Relaxed structures from a DFT study of the aqueous equilibrium [Zr(OH)4(H2O)2] + NH2OH ⇌ [Zr(NH2O)(OH)3(H2O)2] + H2O; ligand, in any protonation state: hydroxylamine

They can include metastable forms and fragments. Learned potentials proposed many of the starting structures.

A dissolved species (9 H, 1 N, 6 O and 1 Zr atoms, singlet), relaxed in B3LYP-D4 in a continuum of water:
17
pbc="F F F"
Zr -0.71 0.289 -0.624
N 0.978 -1.898 0.864
O -0.316 -1.423 0.712
H 1.592 -1.332 0.215
H 1.036 -2.897 0.619
O 0.203 1.539 1.236
O 1.33 -0.08 -0.933
O -1.545 -0.757 -2.139
O -0.616 2.087 -1.572
O -2.413 0.518 0.465
H 1.3 -1.788 1.836
H -0.238 1.403 2.09
H 1.146 1.383 1.404
H 1.948 0.589 -1.254
H -1.074 -1.027 -2.94
H -0.026 2.829 -1.387
H -2.595 0.566 1.412

A dissolved species (7 H, 1 N, 5 O and 1 Zr atoms, singlet), relaxed in B3LYP-D4 in a continuum of water:
14
pbc="F F F"
Zr 0.627 -0.115 0.738
N -1.204 -0.14 -1.818
O -0.211 -0.831 -1.149
H -1.449 0.701 -1.234
H -2.041 -0.728 -1.949
O -0.826 1.287 0.303
O 0.195 -1.901 1.587
O 1.078 0.838 2.442
O 2.469 -0.001 -0.09
H -0.2 -2.625 1.082
H -1.003 2.056 0.862
H 0.798 1.601 2.963
H 2.648 -0.311 -0.989
H -0.88 0.168 -2.748

A dissolved species (11 H, 1 N, 7 O and 1 Zr atoms, singlet), relaxed in B3LYP-D4 in a continuum of water:
20
pbc="F F F"
Zr 0.277 -0.014 0.291
N -1.448 -0.812 -1.325
O -1.158 -0.515 -2.682
H -2.364 -0.407 -1.113
H -1.555 -1.829 -1.259
O 1.165 -1.032 2.459
O 0.753 0.796 -1.608
O 1.248 -1.733 -0.184
O 1.51 1.343 1.193
O -1.209 1.889 -0.058
O -1.402 -0.447 1.417
H -1.244 -0.805 2.303
H 1.828 -0.405 2.792
H -0.782 2.67 -0.446
H 1.673 0.7 -1.898
H 1.675 2.218 0.813
H 1.352 -2.039 -1.097
H -0.334 0.05 -2.566
H 1.667 -1.829 2.222
H -1.653 2.201 0.746

A dissolved species (9 H, 1 N, 6 O and 1 Zr atoms, singlet), relaxed in B3LYP-D4 in a continuum of water:
17
pbc="F F F"
Zr 0.023 -0.89 0.32
N -0.894 1.484 -1.495
O -1.322 0.676 -0.452
H 0.125 1.249 -1.662
H -0.993 2.48 -1.253
O 0.817 0.861 1.768
O 1.292 0.207 -0.96
O -1.289 -1.058 1.868
O -0.726 -2.307 -0.92
O 1.559 -2.034 0.984
H -1.439 1.306 -2.351
H 1.346 1.543 1.326
H 0.147 1.34 2.281
H 1.96 -0.278 -1.466
H -1.562 -0.425 2.544
H -1.559 -2.204 -1.401
H 2.514 -1.95 0.869

A dissolved species (9 H, 1 N, 6 O and 1 Zr atoms, singlet), relaxed in B3LYP-D4 in a continuum of water:
17
pbc="F F F"
Zr 0.88 0.316 0.206
N -1.331 -1.794 0.859
O -0.336 -0.912 1.352
H -2.235 -1.461 1.21
H -1.17 -2.705 1.301
O -1.164 1.535 -0.024
O 1.373 1.343 -1.473
O -0.193 -1.058 -1.313
O 1.334 1.694 1.616
O 2.528 -0.834 0.38
H -0.865 -1.529 -0.704
H 1.01 1.233 -2.362
H 3.335 -0.705 -0.138
H 0.833 2.495 1.822
H -1.323 1.978 -0.873
H -1.991 1.074 0.192
H -0.683 -0.669 -2.053

A dissolved species (7 H, 1 N, 5 O and 1 Zr atoms, singlet), relaxed in B3LYP-D4 in a continuum of water:
14
pbc="F F F"
Zr 0.095 -0.111 -0.123
N -1.634 0.183 -1.567
O -0.566 -0.637 -2.022
H -1.742 0.996 -2.182
H -2.507 -0.352 -1.549
O 1.421 0.226 1.811
O -1.106 -1.204 1.071
O 0.29 1.905 -0.192
O 1.767 -1.167 -0.588
H 1.078 0.879 2.444
H 1.623 -0.565 2.337
H -1.63 -0.87 1.814
H 1.067 2.349 0.179
H 1.843 -1.631 -1.433

A dissolved species (9 H, 1 N, 6 O and 1 Zr atoms, singlet), relaxed in B3LYP-D4 in a continuum of water:
17
pbc="F F F"
Zr 0.052 0.245 0.516
N -2.159 0.216 1.026
O -1.313 0.865 1.962
H -2.642 -0.572 1.469
H -2.847 0.874 0.649
O 0.287 -1.71 1.032
O -0.229 1.684 -0.935
O 2.143 -0.13 -0.734
O 1.363 1.169 1.795
O -0.718 -0.976 -1.57
H -0.718 -0.363 -2.324
H 2.309 1.176 1.584
H 2.396 -1.066 -0.79
H 0.259 -2.525 0.513
H -0.169 2.626 -0.711
H -0.118 -1.694 -1.828
H 2.103 0.18 -1.654

A dissolved species (9 H, 1 N, 6 O and 1 Zr atoms, singlet), relaxed in B3LYP-D4 in a continuum of water:
17
pbc="F F F"
Zr 0.359 -0.151 0.596
N 1.362 0.452 -2.265
O 1.708 0.272 -0.899
H 1.743 1.36 -2.551
H 1.878 -0.255 -2.799
O 0.199 -2.153 0.292
O 1.725 -0.291 2.08
O -1.657 -0.602 1.655
O -0.271 1.728 1.059
O -1.014 0.071 -1.312
H -0.554 -2.758 0.319
H 2.008 0.461 2.619
H -2.33 0.09 1.756
H -2.132 -1.428 1.476
H -1.143 2.086 1.268
H -1.605 0.84 -1.311
H -0.276 0.278 -1.983

A dissolved species (9 H, 1 N, 6 O and 1 Zr atoms, singlet), relaxed in B3LYP-D4 in a continuum of water:
17
pbc="F F F"
Zr 0.333 -0.304 -0.754
N -0.996 -1.001 1.984
O 0.108 -1.286 1.197
H -1.524 -1.858 2.207
H -0.715 -0.558 2.871
O -0.132 -2.03 -1.709
O 0.286 0.929 -2.37
O 2.353 -0.549 -0.632
O -1.558 0.382 -0.14
O 0.942 1.61 0.577
H -0.432 1.508 -2.658
H -1.853 1.297 -0.243
H -0.281 -2.092 -2.663
H 0.285 2.321 0.643
H 3.004 -0.081 -0.093
H -1.601 -0.336 1.424
H 1.78 2.048 0.358

A dissolved species with 12 outer waters (33 H, 1 N, 18 O and 1 Zr atoms, singlet), relaxed in B3LYP-D4 in a continuum of water:
53
pbc="F F F"
Zr -1.22 -1.008 1.355
N -1.451 1.448 -0.674
O -2.179 0.587 0.142
H -0.473 1.109 -0.727
H -1.448 2.421 -0.305
O -0.42 0.874 2.518
O 0.327 -0.526 -0.052
O -2.931 -0.825 2.424
O -1.7 -2.685 0.365
O -0.027 -1.948 2.751
H -1.843 1.422 -1.642
H 0.432 1.207 2.161
H -1.026 1.663 2.595
H 1.002 -1.22 -0.16
H -3.607 -0.132 2.382
H -1.19 -3.105 -0.355
H 0.191 -1.458 3.557
O 1.924 1.248 1.082
H 1.353 0.627 0.538
H 2.098 2.02 0.523
O -0.324 -1.068 -2.698
H 0.489 -0.769 -3.177
H -0.147 -0.825 -1.754
O 3.918 -0.413 1.998
H 3.259 0.232 1.643
H 4.571 -0.513 1.289
O 2.447 -2.809 2.054
H 2.984 -1.984 2.092
H 1.532 -2.521 2.313
O -0.071 -3.618 -1.78
H -0.213 -4.35 -2.398
H -0.198 -2.785 -2.299
O 3.463 -0.455 -1.557
H 3.191 0.233 -0.929
H 3.049 -1.286 -1.211
O 2.34 -2.766 -0.661
H 1.53 -3.188 -1.022
H 2.335 -2.901 0.321
O -1.189 4.161 0.312
H -0.278 4.494 0.262
H -1.737 4.866 -0.067
O -4.188 1.706 1.49
H -3.515 1.329 0.86
H -4.843 2.166 0.946
O -2.066 3.002 2.703
H -1.738 3.529 1.943
H -2.914 2.625 2.369
O 2.015 -0.23 -3.873
H 1.977 0.699 -4.146
H 2.582 -0.237 -3.059
O -2.347 0.692 -3.253
H -2.102 1.245 -4.011
H -1.625 0.018 -3.179

A dissolved species with 12 outer waters (33 H, 1 N, 18 O and 1 Zr atoms, singlet), relaxed in B3LYP-D4 in a continuum of water:
53
pbc="F F F"
Zr -0.052 -0.89 0.282
N -0.819 1.517 -1.622
O -1.354 0.64 -0.683
H 0.194 1.258 -1.729
H -0.87 2.496 -1.265
O 0.29 0.686 1.971
O 1.328 0.323 -0.757
O -1.735 -1.274 1.415
O -0.423 -2.272 -1.157
O 1.424 -1.962 1.185
H -1.315 1.441 -2.52
H 0.742 1.506 1.656
H -0.5 0.946 2.506
H 2.132 -0.112 -1.102
H -2.003 -0.713 2.16
H -1.259 -2.267 -1.676
H 2.324 -1.59 1.285
O -2.898 -2.08 -2.434
H -3.382 -1.847 -1.597
H -3.287 -2.918 -2.725
O 1.713 2.568 0.619
H 2.605 2.491 1.03
H 1.661 1.779 0.007
O 4.033 -0.8 1.035
H 3.984 -0.978 0.064
H 4.77 -1.339 1.36
O -0.63 3.894 -0.017
H -0.486 4.782 -0.377
H 0.256 3.584 0.284
O 4.162 1.883 1.716
H 4.17 0.93 1.454
H 4.951 2.264 1.303
O -4.032 -1.439 -0.055
H -3.209 -1.366 0.496
H -4.433 -0.541 -0.049
O -2.817 2.237 0.863
H -2.311 3.056 0.699
H -2.306 1.562 0.333
O 3.55 -1.224 -1.626
H 4.123 -0.989 -2.37
H 2.983 -1.978 -1.934
O -5.188 1.137 0.003
H -5.41 1.444 -0.889
H -4.411 1.681 0.273
O 1.808 -3.216 -2.261
H 0.924 -2.875 -1.936
H 1.671 -3.5 -3.176
O 2.13 -4.452 0.293
H 2.105 -4.269 -0.666
H 1.845 -3.586 0.679
O -2.082 1.105 3.203
H -2.457 1.628 2.448
H -2.209 1.641 3.999

A dissolved species with 12 outer waters (33 H, 1 N, 18 O and 1 Zr atoms, singlet), relaxed in B3LYP-D4 in a continuum of water:
53
pbc="F F F"
Zr 0.017 -1.012 0.797
N -2.131 -1.535 1.241
O -1.404 -0.994 2.331
H -2.468 -2.474 1.472
H -2.92 -0.916 1.006
O 0.698 -2.888 1.106
O -0.694 0.719 -0.187
O 2.032 -0.62 -0.372
O 1.11 0.08 2.237
O -0.462 -1.845 -1.306
H -0.994 -1.343 -1.981
H 0.817 -0.037 3.153
H 2.788 -0.41 0.234
H 0.841 -3.652 0.51
H -0.712 1.485 0.407
H 0.319 -2.207 -1.781
H 1.928 0.153 -0.984
O -2.023 4.084 -1.647
H -1.893 4.519 -2.503
H -1.119 4.043 -1.243
O 0.511 3.901 -0.542
H 0.465 3.505 0.358
H 0.875 3.179 -1.097
O 1.185 1.479 -1.872
H 0.372 1.199 -1.355
H 0.975 1.329 -2.806
O 0.318 2.681 1.991
H 0.729 3.222 2.682
H 0.712 1.772 2.089
O 2.021 -2.721 -2.155
H 2.453 -2.556 -3.006
H 2.287 -1.985 -1.557
O -2.221 1.589 2.826
H -1.916 0.655 2.737
H -1.436 2.109 2.557
O 3.274 -2.944 2.187
H 3.594 -2.029 2.082
H 2.355 -2.912 1.83
O -4.126 0.854 0.856
H -3.769 1.106 -0.023
H -3.49 1.237 1.499
O -1.938 -0.605 -3.201
H -2.311 0.205 -2.77
H -1.378 -0.276 -3.92
O 1.347 -4.961 -0.692
H 0.575 -5.377 -1.102
H 1.634 -4.27 -1.331
O 3.673 -0.139 1.714
H 2.759 0.061 2.075
H 4.206 0.661 1.831
O -2.815 1.408 -1.587
H -2.632 2.366 -1.728
H -2.018 1.107 -1.058

A dissolved species with 12 outer waters (33 H, 1 N, 18 O and 1 Zr atoms, singlet), relaxed in B3LYP-D4 in a continuum of water:
53
pbc="F F F"
Zr 0.426 -0.74 0.837
N -1.804 -0.747 1.169
O -1.05 -0.06 2.156
H -2.32 -1.528 1.6
H -2.443 -0.09 0.711
O 0.653 -2.648 1.628
O 0.111 0.825 -0.519
O 2.53 -0.92 -0.161
O 1.632 0.138 2.283
O -0.065 -1.977 -1.059
H -0.992 -1.918 -1.418
H 2.572 -0.089 2.239
H 3.035 -1.64 0.3
H 0.27 -3.429 1.206
H -0.058 1.698 -0.114
H 0.546 -1.819 -1.814
H 2.5 -1.147 -1.124
O -0.884 2.261 -4.084
H -1.029 3.218 -4.036
H -1.431 1.882 -3.353
O 1.988 2.765 1.645
H 2.504 2.6 0.824
H 1.811 1.842 1.968
O -2.871 -3.047 2.863
H -3.81 -3.003 3.096
H -2.413 -2.521 3.561
O -2.118 0.962 -1.981
H -2.652 1.435 -1.306
H -1.254 0.833 -1.492
O -1.376 -1.376 4.498
H -1.216 -0.809 3.699
H -1.892 -0.822 5.102
O 3.36 -2.916 1.46
H 2.377 -2.962 1.609
H 3.599 -3.765 1.057
O 1.442 1.39 -2.74
H 0.941 1.187 -1.897
H 0.751 1.767 -3.329
O 3.403 1.812 -0.632
H 2.861 1.919 -1.438
H 3.232 0.883 -0.376
O -2.976 2.114 0.41
H -2.125 2.569 0.594
H -3.662 2.778 0.572
O -0.472 3.377 0.716
H 0.435 3.237 1.106
H -0.365 4.087 0.066
O -2.588 -1.704 -1.947
H -2.543 -0.715 -2.032
H -2.74 -2.033 -2.846
O 1.941 -1.246 -2.779
H 1.807 -0.278 -2.972
H 2.419 -1.629 -3.529
